Relaxed structures: FrGaP

One point defect at a time was put into FrGaP: Ga-on-P antisite; Fr vacancy. The perfect cell has 30 atoms. Its lattice was held, and the atoms relaxed.

FrGaP (Immm), relaxed in PBEsol:
{"group": "Immm", "cell": {"a": 3.85, "b": 9.517, "c": 10.721}, "sites": [["Fr", "4i", 0, 0, 0.1966], ["Ga", "4g", 0, 0.3702, 0], ["P", "4h", 0, 0.2625, 0.5]]}

FrGaP (Immm), relaxed in r2SCAN+SOC:
{"group": "Immm", "cell": {"a": 3.866, "b": 9.732, "c": 10.962}, "sites": [["Fr", "4i", 0, 0, 0.195], ["Ga", "4g", 0, 0.3722, 0], ["P", "4h", 0, 0.2573, 0.5]]}

A neutral Ga-on-P antisite in FrGaP (Immm), 30-atom cell, relaxed in r2SCAN:
{"group": "Imm2", "cell": {"a": 10.985, "b": 19.329, "c": 9.748}, "sites": [["Fr", "4c", 0.1901, 0, 0.0059], ["Fr", "8e", 0.1963, 0.1986, 0.9952], ["Fr", "8e", 0.1976, 0.3982, 0.9986], ["Ga", "2a", 0, 0, 0.3751], ["Ga", "2a", 0, 0, 0.6291], ["Ga", "2b", 0, 0.5, 0.2808], ["Ga", "4d", 0, 0.1951, 0.3744], ["Ga", "4d", 0, 0.1989, 0.6275], ["Ga", "4d", 0, 0.3873, 0.3663], ["Ga", "4d", 0, 0.3998, 0.6244], ["P", "2b", 0, 0.5, 0.7535], ["P", "4d", 0, 0.0977, 0.2435], ["P", "4d", 0, 0.0998, 0.7586], ["P", "4d", 0, 0.2907, 0.2381], ["P", "4d", 0, 0.2999, 0.7544]]}

A neutral Ga-on-P antisite in FrGaP (Immm), 30-atom cell, relaxed in PBEsol:
{"group": "Imm2", "cell": {"a": 10.721, "b": 19.25, "c": 9.517}, "sites": [["Fr", "4c", 0.1926, 0, 0.0046], ["Fr", "8e", 0.1978, 0.1988, 0.9958], ["Fr", "8e", 0.1991, 0.3981, 0.9991], ["Ga", "2a", 0, 0, 0.3724], ["Ga", "2a", 0, 0, 0.6309], ["Ga", "2b", 0, 0.5, 0.2754], ["Ga", "4d", 0, 0.1953, 0.3721], ["Ga", "4d", 0, 0.1993, 0.6296], ["Ga", "4d", 0, 0.3869, 0.3648], ["Ga", "4d", 0, 0.4001, 0.6266], ["P", "2b", 0, 0.5, 0.7602], ["P", "4d", 0, 0.0979, 0.2375], ["P", "4d", 0, 0.0999, 0.7638], ["P", "4d", 0, 0.2908, 0.2316], ["P", "4d", 0, 0.3, 0.7603]]}

A neutral Ga-on-P antisite in FrGaP (Immm), 30-atom cell, relaxed in r2SCAN+SOC:
{"group": "Imm2", "cell": {"a": 10.962, "b": 19.328, "c": 9.732}, "sites": [["Fr", "4c", 0.1903, 0, 0.0061], ["Fr", "8e", 0.1965, 0.1987, 0.9952], ["Fr", "8e", 0.1976, 0.3983, 0.9985], ["Ga", "2a", 0, 0, 0.3751], ["Ga", "2a", 0, 0, 0.6293], ["Ga", "2b", 0, 0.5, 0.2802], ["Ga", "4d", 0, 0.1951, 0.3744], ["Ga", "4d", 0, 0.1989, 0.6277], ["Ga", "4d", 0, 0.3873, 0.3661], ["Ga", "4d", 0, 0.3998, 0.6244], ["P", "2b", 0, 0.5, 0.7538], ["P", "4d", 0, 0.0977, 0.2433], ["P", "4d", 0, 0.0998, 0.759], ["P", "4d", 0, 0.2906, 0.2377], ["P", "4d", 0, 0.2999, 0.7547]]}

A neutral Fr vacancy in FrGaP (Immm), 30-atom cell, relaxed in r2SCAN:
{"group": "Imm2", "cell": {"a": 9.748, "b": 19.329, "c": 10.985}, "sites": [["Fr", "2a", 0, 0, 0.1779], ["Fr", "4d", 0, 0.1778, 0.8049], ["Fr", "4d", 0, 0.2006, 0.1968], ["Fr", "4d", 0, 0.395, 0.8035], ["Fr", "4d", 0, 0.4007, 0.1944], ["Ga", "4c", 0.1282, 0.5, 0.4991], ["Ga", "8e", 0.1277, 0.2984, 0.5038], ["Ga", "8e", 0.1285, 0.0985, 0.4957], ["P", "4c", 0.2409, 0.5, 0.9904], ["P", "8e", 0.2438, 0.3007, 0.0002], ["P", "8e", 0.2492, 0.1008, 0.0104]]}

A neutral Fr vacancy in FrGaP (Immm), 30-atom cell, relaxed in PBEsol:
{"group": "Imm2", "cell": {"a": 9.517, "b": 19.25, "c": 10.721}, "sites": [["Fr", "2a", 0, 0, 0.1815], ["Fr", "4d", 0, 0.1813, 0.804], ["Fr", "4d", 0, 0.2009, 0.1985], ["Fr", "4d", 0, 0.3959, 0.8014], ["Fr", "4d", 0, 0.4008, 0.1961], ["Ga", "4c", 0.1307, 0.5, 0.4969], ["Ga", "8e", 0.1301, 0.2985, 0.5045], ["Ga", "8e", 0.1308, 0.0986, 0.4962], ["P", "4c", 0.2346, 0.5, 0.9896], ["P", "8e", 0.2372, 0.3007, 0.9996], ["P", "8e", 0.2428, 0.1008, 0.0102]]}

A neutral Fr vacancy in FrGaP (Immm), 30-atom cell, relaxed in r2SCAN+SOC:
{"group": "Imm2", "cell": {"a": 9.732, "b": 19.328, "c": 10.962}, "sites": [["Fr", "2b", 0, 0.5, 0.1783], ["Fr", "4d", 0, 0.0993, 0.1946], ["Fr", "4d", 0, 0.105, 0.8035], ["Fr", "4d", 0, 0.2994, 0.1968], ["Fr", "4d", 0, 0.3223, 0.8045], ["Ga", "4c", 0.1283, 0, 0.4991], ["Ga", "8e", 0.1279, 0.2016, 0.5038], ["Ga", "8e", 0.1286, 0.4016, 0.4957], ["P", "4c", 0.2404, 0, 0.9905], ["P", "8e", 0.2435, 0.1993, 0.0003], ["P", "8e", 0.2488, 0.3992, 0.0102]]}
